Relaxed structures from a DFT study of SiH3(NiPr2) adsorbed on hydroxylated wurtzite ZnO(10-10), with 3.0 terminal OH, 3.0 bridging OH and 3.0 H2O per nm²

They can include metastable forms and reference structures, such as a clean host or a free molecule. Learned potentials proposed many of the starting structures, and made any amorphous part.

A slab (C6H49NO80SiZn64), relaxed in r2SCAN+rVV10 with the first 88 atoms held:
201
Lattice="12.9027 0 0 0 10.3924 0 0 0 35" pbc="T T F"
H 1.854 4.167 5.003
H 8.318 4.17 5.008
H 1.847 9.373 5
H 8.319 9.37 5.009
H 6.069 4.037 5.57
H 12.515 4.037 5.569
H 6.075 9.238 5.571
H 12.517 9.236 5.568
O 1.286 4.003 5.761
O 5.088 4.026 5.765
O 7.744 4.007 5.762
O 11.533 4.026 5.764
O 1.282 9.206 5.76
O 5.092 9.226 5.764
O 7.747 9.205 5.763
O 11.533 9.224 5.76
H 4.942 3.122 6.176
H 11.389 3.121 6.174
H 4.946 8.321 6.171
H 11.388 8.32 6.169
H 1.544 2.453 6.562
H 7.999 2.456 6.565
H 1.546 7.647 6.561
H 8.002 7.651 6.565
O 4.84 1.925 7.349
O 11.291 1.925 7.347
Zn 1.596 5.087 7.326
Zn 8.048 5.091 7.327
O 4.841 7.121 7.347
O 11.292 7.121 7.347
Zn 1.595 10.286 7.326
Zn 8.048 10.287 7.33
Zn 4.858 0.016 7.388
Zn 11.307 0.016 7.384
O 1.598 1.899 7.387
O 8.049 1.902 7.389
Zn 4.857 5.213 7.388
Zn 11.308 5.212 7.388
O 1.599 7.095 7.386
O 8.051 7.097 7.39
Zn 3.285 2.573 8.286
Zn 6.37 2.577 8.334
Zn 9.738 2.574 8.288
Zn 12.822 2.575 8.333
O 3.223 4.545 8.29
O 9.675 4.546 8.292
Zn 3.287 7.769 8.285
Zn 6.372 7.772 8.333
Zn 9.739 7.77 8.288
Zn 12.823 7.772 8.332
O 3.223 9.742 8.289
O 9.676 9.742 8.292
O 0.008 4.541 8.365
O 6.46 4.542 8.366
O 0.007 9.737 8.365
O 6.46 9.737 8.367
O 3.217 1.942 10.145
O 9.669 1.943 10.146
O 3.217 7.139 10.144
O 9.669 7.139 10.147
O 0 1.941 10.18
O 6.451 1.942 10.181
Zn 0.002 5.164 10.217
Zn 3.221 5.161 10.169
Zn 6.453 5.164 10.218
Zn 9.673 5.161 10.171
O 0 7.138 10.18
O 6.451 7.138 10.181
Zn 0.001 10.359 10.217
Zn 3.221 10.357 10.169
Zn 6.452 10.36 10.218
Zn 9.673 10.357 10.171
Zn 1.617 2.58 11.08
Zn 4.825 2.575 11.082
Zn 8.068 2.58 11.08
Zn 11.278 2.576 11.082
O 1.624 4.546 11.136
O 4.824 4.545 11.131
O 8.075 4.546 11.136
O 11.277 4.545 11.132
Zn 1.617 7.777 11.079
Zn 4.826 7.771 11.081
Zn 8.068 7.777 11.08
Zn 11.279 7.772 11.082
O 1.623 9.742 11.136
O 4.824 9.74 11.131
O 8.075 9.743 11.136
O 11.276 9.74 11.132
O 8.053 7.151 12.936
O 11.289 7.153 12.946
O 1.608 1.961 12.954
O 4.832 1.962 12.958
O 8.048 1.963 12.95
O 11.291 1.96 12.954
Zn 1.623 5.196 12.99
Zn 4.837 5.173 12.995
Zn 8.049 5.184 12.992
Zn 11.288 5.184 12.979
O 4.822 7.147 12.958
O 1.627 7.166 12.969
Zn 1.625 10.381 12.992
Zn 4.829 10.38 12.984
Zn 8.056 10.389 12.987
Zn 11.284 10.382 12.98
Zn 0 2.578 13.897
Zn 3.22 2.603 13.886
Zn 6.446 2.572 13.921
Zn 9.663 2.579 13.875
O 6.451 4.546 13.928
O 9.675 4.55 13.895
O 0.006 4.554 13.912
Zn 6.445 7.782 13.882
Zn 9.659 7.78 13.861
Zn 12.9 7.787 13.869
O 3.224 9.724 13.915
O 0.002 9.762 13.915
O 6.448 9.76 13.913
O 9.671 9.753 13.904
O 3.215 4.579 13.953
Zn 3.24 7.749 13.955
O 3.212 1.934 15.719
O 9.66 1.961 15.726
Zn 9.735 5.183 15.737
O 9.669 7.146 15.701
O 6.471 7.169 15.72
O 12.872 7.154 15.738
Zn 12.81 0.011 15.763
O 6.455 1.927 15.787
O 12.88 1.981 15.783
Zn 3.333 5.204 15.822
Zn 6.377 5.211 15.794
Zn 12.819 5.185 15.755
Zn 6.384 10.344 15.786
Zn 3.326 10.359 15.755
Zn 9.735 10.388 15.751
O 3.229 7.171 15.862
Zn 11.246 7.841 16.643
Zn 1.622 2.467 16.73
Zn 4.827 2.614 16.68
Zn 11.253 2.644 16.699
O 1.6 4.502 16.705
O 4.854 4.503 16.727
O 8.074 4.508 16.683
O 11.282 4.558 16.74
Zn 8.06 7.66 16.75
Zn 1.57 7.752 16.68
O 1.6 9.745 16.664
O 8.075 9.684 16.693
O 11.28 9.744 16.732
Zn 8.061 2.507 16.759
O 4.84 9.719 16.757
Zn 4.911 7.789 16.872
H 8.154 5.09 17.494
H 8.116 10.227 17.521
H 1.648 10.274 17.503
H 1.565 4.917 17.582
H 11.181 5.722 17.845
H 4.717 0.538 17.891
H 11.178 0.554 17.912
H 5.221 5.84 18.129
O 1.908 1.435 18.337
O 4.575 1.44 18.317
O 8.384 1.432 18.33
O 11.031 1.456 18.325
O 8.409 6.595 18.315
O 11.091 6.628 18.298
O 5.418 6.752 18.41
O 1.146 6.918 18.443
H 3.596 1.461 18.512
H 10.045 1.466 18.513
H 10.129 6.662 18.561
H 0.221 6.915 18.733
H 7.585 6.634 18.823
H 3.016 8.268 18.837
H 1.302 1.6 19.064
H 7.809 1.6 19.081
H 5.268 9.345 19.251
H 2.95 5.729 19.417
Si 2.504 7.128 19.649
H 4.805 7.06 19.888
H 6.562 8.591 20.183
C 5.683 9.235 20.253
H 3.011 9.904 20.504
H 5.996 10.223 20.596
N 4.199 7.306 20.726
H 1.607 7.382 20.803
H 6.385 5.729 21.008
H 3.969 5.323 21.239
C 4.65 8.658 21.211
C 3.495 9.625 21.442
C 4.397 6.21 21.719
H 3.882 0.147 21.895
C 5.878 5.937 21.952
H 2.742 9.205 22.11
H 5.142 8.499 22.175
H 6.377 6.782 22.432
H 6 5.07 22.604
H 2.583 6.643 22.833
C 3.642 6.458 23.016
H 4.05 7.308 23.566
H 3.727 5.582 23.66

A slab (C6H49NO80SiZn64), relaxed in r2SCAN+rVV10 with the first 88 atoms held:
201
Lattice="12.9027 0 0 0 10.3924 0 0 0 35" pbc="T T F"
H 1.854 4.167 5.003
H 8.318 4.17 5.008
H 1.847 9.373 5
H 8.319 9.37 5.009
H 6.069 4.037 5.57
H 12.515 4.037 5.569
H 6.075 9.238 5.571
H 12.517 9.236 5.568
O 1.286 4.003 5.761
O 5.088 4.026 5.765
O 7.744 4.007 5.762
O 11.533 4.026 5.764
O 1.282 9.206 5.76
O 5.092 9.226 5.764
O 7.747 9.205 5.763
O 11.533 9.224 5.76
H 4.942 3.122 6.176
H 11.389 3.121 6.174
H 4.946 8.321 6.171
H 11.388 8.32 6.169
H 1.544 2.453 6.562
H 7.999 2.456 6.565
H 1.546 7.647 6.561
H 8.002 7.651 6.565
O 4.84 1.925 7.349
O 11.291 1.925 7.347
Zn 1.596 5.087 7.326
Zn 8.048 5.091 7.327
O 4.841 7.121 7.347
O 11.292 7.121 7.347
Zn 1.595 10.286 7.326
Zn 8.048 10.287 7.33
Zn 4.858 0.016 7.388
Zn 11.307 0.016 7.384
O 1.598 1.899 7.387
O 8.049 1.902 7.389
Zn 4.857 5.213 7.388
Zn 11.308 5.212 7.388
O 1.599 7.095 7.386
O 8.051 7.097 7.39
Zn 3.285 2.573 8.286
Zn 6.37 2.577 8.334
Zn 9.738 2.574 8.288
Zn 12.822 2.575 8.333
O 3.223 4.545 8.29
O 9.675 4.546 8.292
Zn 3.287 7.769 8.285
Zn 6.372 7.772 8.333
Zn 9.739 7.77 8.288
Zn 12.823 7.772 8.332
O 3.223 9.742 8.289
O 9.676 9.742 8.292
O 0.008 4.541 8.365
O 6.46 4.542 8.366
O 0.007 9.737 8.365
O 6.46 9.737 8.367
O 3.217 1.942 10.145
O 9.669 1.943 10.146
O 3.217 7.139 10.144
O 9.669 7.139 10.147
O 0 1.941 10.18
O 6.451 1.942 10.181
Zn 0.002 5.164 10.217
Zn 3.221 5.161 10.169
Zn 6.453 5.164 10.218
Zn 9.673 5.161 10.171
O 0 7.138 10.18
O 6.451 7.138 10.181
Zn 0.001 10.359 10.217
Zn 3.221 10.357 10.169
Zn 6.452 10.36 10.218
Zn 9.673 10.357 10.171
Zn 1.617 2.58 11.08
Zn 4.825 2.575 11.082
Zn 8.068 2.58 11.08
Zn 11.278 2.576 11.082
O 1.624 4.546 11.136
O 4.824 4.545 11.131
O 8.075 4.546 11.136
O 11.277 4.545 11.132
Zn 1.617 7.777 11.079
Zn 4.826 7.771 11.081
Zn 8.068 7.777 11.08
Zn 11.279 7.772 11.082
O 1.623 9.742 11.136
O 4.824 9.74 11.131
O 8.075 9.743 11.136
O 11.276 9.74 11.132
O 1.596 1.963 12.953
O 4.841 1.959 12.956
O 8.052 1.963 12.953
O 11.298 1.96 12.958
Zn 1.607 5.188 12.991
Zn 4.839 5.183 12.983
Zn 8.061 5.191 12.987
Zn 11.296 5.185 12.984
O 1.595 7.158 12.951
O 4.841 7.155 12.953
O 8.05 7.159 12.951
O 11.297 7.157 12.958
Zn 1.606 10.386 12.99
Zn 4.838 10.38 12.983
Zn 8.06 10.387 12.988
Zn 11.297 10.38 12.985
Zn 0 2.581 13.923
Zn 3.216 2.581 13.879
Zn 6.449 2.579 13.913
Zn 9.672 2.583 13.875
O 0 4.559 13.934
O 3.222 4.553 13.899
O 6.455 4.556 13.921
O 9.675 4.555 13.9
Zn 0.001 7.775 13.924
Zn 3.215 7.779 13.873
Zn 6.446 7.777 13.908
Zn 9.669 7.782 13.87
O 0.003 9.754 13.935
O 3.22 9.752 13.903
O 6.453 9.754 13.924
O 9.674 9.754 13.903
Zn 9.754 -0.001 15.746
O 3.209 1.953 15.726
O 9.668 1.964 15.727
Zn 3.301 5.191 15.746
Zn 9.751 5.191 15.742
O 3.212 7.156 15.716
O 9.658 7.156 15.718
O 6.449 1.961 15.79
O 12.901 1.964 15.802
Zn 6.382 5.187 15.778
Zn 12.84 5.189 15.796
O 6.444 7.159 15.782
O 12.896 7.164 15.804
Zn 3.298 10.382 15.751
Zn 6.38 10.382 15.783
Zn 12.839 10.383 15.796
Zn 4.814 2.628 16.697
Zn 11.272 2.636 16.704
O 1.621 4.511 16.681
O 4.837 4.535 16.724
O 8.07 4.514 16.686
O 11.28 4.547 16.741
Zn 8.065 7.707 16.744
Zn 4.813 7.825 16.698
Zn 11.259 7.836 16.692
O 1.621 9.702 16.699
O 4.834 9.735 16.733
O 8.071 9.713 16.688
O 11.281 9.745 16.741
Zn 1.626 2.514 16.771
Zn 8.073 2.507 16.755
Zn 1.628 7.694 16.779
H 1.697 5.103 17.491
H 8.111 5.068 17.509
H 1.669 10.25 17.526
H 8.121 10.265 17.512
H 4.734 0.539 17.91
H 11.183 0.547 17.916
H 4.763 5.737 17.907
H 11.137 5.737 17.881
O 1.936 1.427 18.333
O 4.591 1.443 18.322
O 8.385 1.432 18.326
O 11.037 1.449 18.334
O 1.973 6.551 18.281
O 4.601 6.637 18.315
O 8.348 6.627 18.32
O 10.977 6.639 18.302
H 3.608 1.456 18.516
H 10.051 1.462 18.518
H 3.607 6.625 18.479
H 9.989 6.65 18.481
H 0.048 8.46 18.926
H 1.379 1.607 19.095
H 7.803 1.592 19.074
H 1.451 6.666 19.1
H 7.761 6.791 19.062
H 1.315 4.387 19.624
C 0.223 8.902 19.909
H 1.27 9.212 19.97
H 12.5 9.795 19.985
H 12.057 5.569 20.153
H 0.068 3.368 20.367
C 0.744 4.21 20.537
H 11.751 7.57 20.826
C 12.818 5.428 20.927
N 0.714 6.679 20.923
H 3.158 5.685 21.007
C 12.776 7.905 21.01
H 1.446 3.92 21.324
H 2.875 8.055 21.365
Si 2.303 6.715 21.635
H 11.516 4.261 22.202
C 12.109 5.176 22.257
C 12.819 8.583 22.38
H 12.085 9.39 22.426
H 11.433 5.993 22.515
H 0.898 9.025 22.569
H 12.834 5.063 23.068
H 2.334 6.493 23.11
H 12.606 7.878 23.184

A slab (C6H49NO80SiZn64), relaxed in r2SCAN+rVV10 with the first 88 atoms held:
201
Lattice="12.9027 0 0 0 10.3924 0 0 0 35" pbc="T T F"
H 1.854 4.167 5.003
H 8.318 4.17 5.008
H 1.847 9.373 5
H 8.319 9.37 5.009
H 6.069 4.037 5.57
H 12.515 4.037 5.569
H 6.075 9.238 5.571
H 12.517 9.236 5.568
O 1.286 4.003 5.761
O 5.088 4.026 5.765
O 7.744 4.007 5.762
O 11.533 4.026 5.764
O 1.282 9.206 5.76
O 5.092 9.226 5.764
O 7.747 9.205 5.763
O 11.533 9.224 5.76
H 4.942 3.122 6.176
H 11.389 3.121 6.174
H 4.946 8.321 6.171
H 11.388 8.32 6.169
H 1.544 2.453 6.562
H 7.999 2.456 6.565
H 1.546 7.647 6.561
H 8.002 7.651 6.565
O 4.84 1.925 7.349
O 11.291 1.925 7.347
Zn 1.596 5.087 7.326
Zn 8.048 5.091 7.327
O 4.841 7.121 7.347
O 11.292 7.121 7.347
Zn 1.595 10.286 7.326
Zn 8.048 10.287 7.33
Zn 4.858 0.016 7.388
Zn 11.307 0.016 7.384
O 1.598 1.899 7.387
O 8.049 1.902 7.389
Zn 4.857 5.213 7.388
Zn 11.308 5.212 7.388
O 1.599 7.095 7.386
O 8.051 7.097 7.39
Zn 3.285 2.573 8.286
Zn 6.37 2.577 8.334
Zn 9.738 2.574 8.288
Zn 12.822 2.575 8.333
O 3.223 4.545 8.29
O 9.675 4.546 8.292
Zn 3.287 7.769 8.285
Zn 6.372 7.772 8.333
Zn 9.739 7.77 8.288
Zn 12.823 7.772 8.332
O 3.223 9.742 8.289
O 9.676 9.742 8.292
O 0.008 4.541 8.365
O 6.46 4.542 8.366
O 0.007 9.737 8.365
O 6.46 9.737 8.367
O 3.217 1.942 10.145
O 9.669 1.943 10.146
O 3.217 7.139 10.144
O 9.669 7.139 10.147
O 0 1.941 10.18
O 6.451 1.942 10.181
Zn 0.002 5.164 10.217
Zn 3.221 5.161 10.169
Zn 6.453 5.164 10.218
Zn 9.673 5.161 10.171
O 0 7.138 10.18
O 6.451 7.138 10.181
Zn 0.001 10.359 10.217
Zn 3.221 10.357 10.169
Zn 6.452 10.36 10.218
Zn 9.673 10.357 10.171
Zn 1.617 2.58 11.08
Zn 4.825 2.575 11.082
Zn 8.068 2.58 11.08
Zn 11.278 2.576 11.082
O 1.624 4.546 11.136
O 4.824 4.545 11.131
O 8.075 4.546 11.136
O 11.277 4.545 11.132
Zn 1.617 7.777 11.079
Zn 4.826 7.771 11.081
Zn 8.068 7.777 11.08
Zn 11.279 7.772 11.082
O 1.623 9.742 11.136
O 4.824 9.74 11.131
O 8.075 9.743 11.136
O 11.276 9.74 11.132
O 1.599 1.963 12.952
O 4.845 1.959 12.957
O 8.047 1.964 12.954
O 11.291 1.961 12.957
Zn 1.608 5.191 12.987
Zn 4.846 5.184 12.984
Zn 8.057 5.19 12.991
Zn 11.288 5.183 12.985
O 1.601 7.159 12.95
O 4.847 7.157 12.959
O 8.044 7.159 12.954
O 11.29 7.155 12.954
Zn 1.606 10.388 12.986
Zn 4.844 10.378 12.984
Zn 8.056 10.386 12.99
Zn 11.29 10.382 12.982
Zn 3.219 2.584 13.873
Zn 6.449 2.582 13.921
Zn 9.666 2.585 13.878
Zn 12.899 2.58 13.913
O 0.002 4.556 13.919
O 3.223 4.556 13.899
O 6.453 4.56 13.939
O 9.67 4.557 13.906
Zn 3.22 7.779 13.875
Zn 6.45 7.773 13.931
Zn 9.665 7.78 13.875
Zn 12.899 7.778 13.904
O 0.001 9.755 13.924
O 3.22 9.751 13.895
O 6.453 9.752 13.931
O 9.672 9.753 13.899
O 3.211 1.962 15.723
O 9.66 1.96 15.725
Zn 3.297 5.19 15.741
O 3.212 7.156 15.724
O 9.659 7.159 15.72
Zn 3.29 10.39 15.736
Zn 9.754 10.387 15.744
O 6.448 1.963 15.799
O 12.898 1.962 15.79
Zn 6.384 5.191 15.8
Zn 9.75 5.197 15.753
Zn 12.832 5.187 15.776
O 6.447 7.164 15.815
O 12.896 7.159 15.777
Zn 6.384 10.38 15.791
Zn 12.832 10.383 15.782
Zn 4.815 2.626 16.702
Zn 11.266 2.629 16.698
O 1.617 4.513 16.684
O 4.825 4.536 16.736
O 8.07 4.517 16.704
O 11.287 4.535 16.724
Zn 1.614 7.706 16.742
Zn 4.813 7.831 16.72
Zn 11.268 7.829 16.693
O 1.616 9.711 16.688
O 4.818 9.742 16.721
O 8.078 9.716 16.682
O 11.284 9.738 16.733
Zn 1.62 2.507 16.757
Zn 8.074 2.509 16.767
Zn 8.077 7.707 16.788
H 1.652 5.069 17.507
H 8.136 5.071 17.528
H 1.669 10.264 17.512
H 8.124 10.264 17.51
H 4.723 0.526 17.886
H 11.183 0.539 17.908
H 4.665 5.703 17.88
H 11.225 5.738 17.9
O 1.931 1.426 18.324
O 4.59 1.425 18.322
O 8.387 1.429 18.332
O 11.04 1.442 18.323
O 1.877 6.618 18.316
O 4.501 6.604 18.305
O 8.463 6.616 18.323
O 11.066 6.639 18.309
H 3.61 1.443 18.519
H 10.058 1.457 18.519
H 3.511 6.619 18.48
H 10.062 6.64 18.455
H 6.403 8.637 18.659
H 1.349 1.583 19.073
H 7.805 1.575 19.084
H 1.291 6.788 19.058
H 8.027 6.871 19.154
H 7.54 4.966 19.964
Si 6.33 8.805 20.136
H 5.516 6.317 20.362
H 4.891 8.931 20.491
H 7.033 10.072 20.456
H 9.832 7.389 20.573
H 9.313 9.076 20.681
C 7.061 4.985 20.943
H 6.385 4.13 21.012
N 7.105 7.49 20.957
C 6.272 6.277 21.152
C 9.47 8.158 21.254
H 7.834 4.851 21.704
C 8.181 7.725 21.946
H 10.25 8.359 21.991
H 8.37 6.757 22.421
H 4.869 5.398 22.538
C 5.544 6.255 22.495
H 4.953 7.161 22.638
H 7.708 9.727 22.647
C 7.803 8.716 23.049
H 6.245 6.164 23.328
H 6.86 8.448 23.524
H 8.579 8.74 23.817

A slab (C6H49NO80SiZn64), relaxed in r2SCAN+rVV10 with the first 88 atoms held:
201
Lattice="12.9027 0 0 0 10.3924 0 0 0 35" pbc="T T F"
H 1.854 4.167 5.003
H 8.318 4.17 5.008
H 1.847 9.373 5
H 8.319 9.37 5.009
H 6.069 4.037 5.57
H 12.515 4.037 5.569
H 6.075 9.238 5.571
H 12.517 9.236 5.568
O 1.286 4.003 5.761
O 5.088 4.026 5.765
O 7.744 4.007 5.762
O 11.533 4.026 5.764
O 1.282 9.206 5.76
O 5.092 9.226 5.764
O 7.747 9.205 5.763
O 11.533 9.224 5.76
H 4.942 3.122 6.176
H 11.389 3.121 6.174
H 4.946 8.321 6.171
H 11.388 8.32 6.169
H 1.544 2.453 6.562
H 7.999 2.456 6.565
H 1.546 7.647 6.561
H 8.002 7.651 6.565
O 4.84 1.925 7.349
O 11.291 1.925 7.347
Zn 1.596 5.087 7.326
Zn 8.048 5.091 7.327
O 4.841 7.121 7.347
O 11.292 7.121 7.347
Zn 1.595 10.286 7.326
Zn 8.048 10.287 7.33
Zn 4.858 0.016 7.388
Zn 11.307 0.016 7.384
O 1.598 1.899 7.387
O 8.049 1.902 7.389
Zn 4.857 5.213 7.388
Zn 11.308 5.212 7.388
O 1.599 7.095 7.386
O 8.051 7.097 7.39
Zn 3.285 2.573 8.286
Zn 6.37 2.577 8.334
Zn 9.738 2.574 8.288
Zn 12.822 2.575 8.333
O 3.223 4.545 8.29
O 9.675 4.546 8.292
Zn 3.287 7.769 8.285
Zn 6.372 7.772 8.333
Zn 9.739 7.77 8.288
Zn 12.823 7.772 8.332
O 3.223 9.742 8.289
O 9.676 9.742 8.292
O 0.008 4.541 8.365
O 6.46 4.542 8.366
O 0.007 9.737 8.365
O 6.46 9.737 8.367
O 3.217 1.942 10.145
O 9.669 1.943 10.146
O 3.217 7.139 10.144
O 9.669 7.139 10.147
O 0 1.941 10.18
O 6.451 1.942 10.181
Zn 0.002 5.164 10.217
Zn 3.221 5.161 10.169
Zn 6.453 5.164 10.218
Zn 9.673 5.161 10.171
O 0 7.138 10.18
O 6.451 7.138 10.181
Zn 0.001 10.359 10.217
Zn 3.221 10.357 10.169
Zn 6.452 10.36 10.218
Zn 9.673 10.357 10.171
Zn 1.617 2.58 11.08
Zn 4.825 2.575 11.082
Zn 8.068 2.58 11.08
Zn 11.278 2.576 11.082
O 1.624 4.546 11.136
O 4.824 4.545 11.131
O 8.075 4.546 11.136
O 11.277 4.545 11.132
Zn 1.617 7.777 11.079
Zn 4.826 7.771 11.081
Zn 8.068 7.777 11.08
Zn 11.279 7.772 11.082
O 1.623 9.742 11.136
O 4.824 9.74 11.131
O 8.075 9.743 11.136
O 11.276 9.74 11.132
O 1.599 7.158 12.95
O 1.599 1.963 12.953
O 4.845 1.961 12.957
O 8.05 1.963 12.954
O 11.294 1.96 12.957
Zn 1.609 5.189 12.99
Zn 4.842 5.182 12.985
Zn 8.06 5.19 12.989
Zn 11.293 5.183 12.985
O 4.849 7.154 12.953
O 8.051 7.159 12.954
O 11.293 7.155 12.956
Zn 1.609 10.387 12.989
Zn 4.845 10.381 12.982
Zn 8.058 10.386 12.989
Zn 11.292 10.38 12.984
Zn 3.219 2.584 13.876
Zn 6.45 2.58 13.92
Zn 9.669 2.584 13.877
Zn 12.901 2.58 13.915
O 0.002 4.557 13.928
O 3.223 4.556 13.904
O 6.455 4.558 13.93
O 9.674 4.556 13.905
Zn 3.221 7.78 13.866
Zn 6.451 7.775 13.918
Zn 9.671 7.777 13.88
Zn 12.901 7.776 13.912
O 0.002 9.754 13.924
O 3.226 9.753 13.896
O 6.454 9.754 13.931
O 9.671 9.751 13.9
O 3.214 1.96 15.724
O 9.664 1.96 15.726
Zn 9.755 5.19 15.75
O 3.222 7.155 15.709
O 9.67 7.155 15.729
Zn 3.31 10.389 15.741
Zn 9.747 10.387 15.743
O 6.448 1.962 15.798
O 12.898 1.962 15.791
Zn 3.301 5.191 15.752
Zn 6.383 5.188 15.789
Zn 12.837 5.187 15.788
O 6.451 7.161 15.798
O 12.897 7.16 15.787
Zn 6.384 10.382 15.791
Zn 12.834 10.382 15.783
Zn 4.814 2.63 16.704
Zn 11.27 2.627 16.703
O 1.618 4.514 16.69
O 4.835 4.538 16.735
O 8.073 4.515 16.695
O 11.286 4.537 16.738
Zn 1.626 7.702 16.744
Zn 4.814 7.826 16.702
Zn 11.276 7.83 16.709
O 1.63 9.711 16.666
O 4.833 9.737 16.741
O 8.071 9.71 16.695
O 11.278 9.738 16.724
Zn 1.621 2.51 16.757
Zn 8.075 2.507 16.761
Zn 8.079 7.702 16.761
H 1.662 5.076 17.513
H 8.125 5.067 17.519
H 1.668 10.252 17.497
H 8.125 10.265 17.518
H 4.72 0.538 17.915
H 11.188 0.528 17.898
H 4.734 5.743 17.919
H 11.19 5.725 17.9
O 1.923 1.438 18.327
O 4.576 1.441 18.33
O 8.388 1.427 18.329
O 11.047 1.428 18.325
O 1.939 6.6 18.285
O 4.558 6.643 18.322
O 8.393 6.626 18.331
O 11.049 6.627 18.324
H 3.552 6.637 18.449
H 10.066 1.444 18.518
H 3.593 1.458 18.522
H 10.066 6.645 18.517
H 0.166 9.366 18.914
H 1.317 1.577 19.06
H 7.813 1.589 19.081
H 7.822 6.791 19.086
H 1.494 6.916 19.095
H 2.825 8.866 19.189
C 2.991 9.091 20.243
Si 12.871 9 20.342
H 1.755 5.117 20.398
H 4.067 9.19 20.395
H 11.479 8.532 20.521
H 2.542 10.063 20.464
H 12.464 6.268 20.694
N 1.028 7.709 20.82
H 3.013 7.081 20.926
C 2.443 7.99 21.148
H 0.159 10.247 21.137
C 1.31 5.283 21.381
C 0.382 6.493 21.385
H 0.734 4.395 21.648
H 2.115 5.382 22.113
C 2.681 8.36 22.613
C 12.664 6.695 22.77
H 12.012 7.571 22.784
H 3.726 8.642 22.761
H 2.056 9.209 22.901
H 12.058 5.825 23.034
H 2.463 7.532 23.285
H 0.518 6.822 23.543
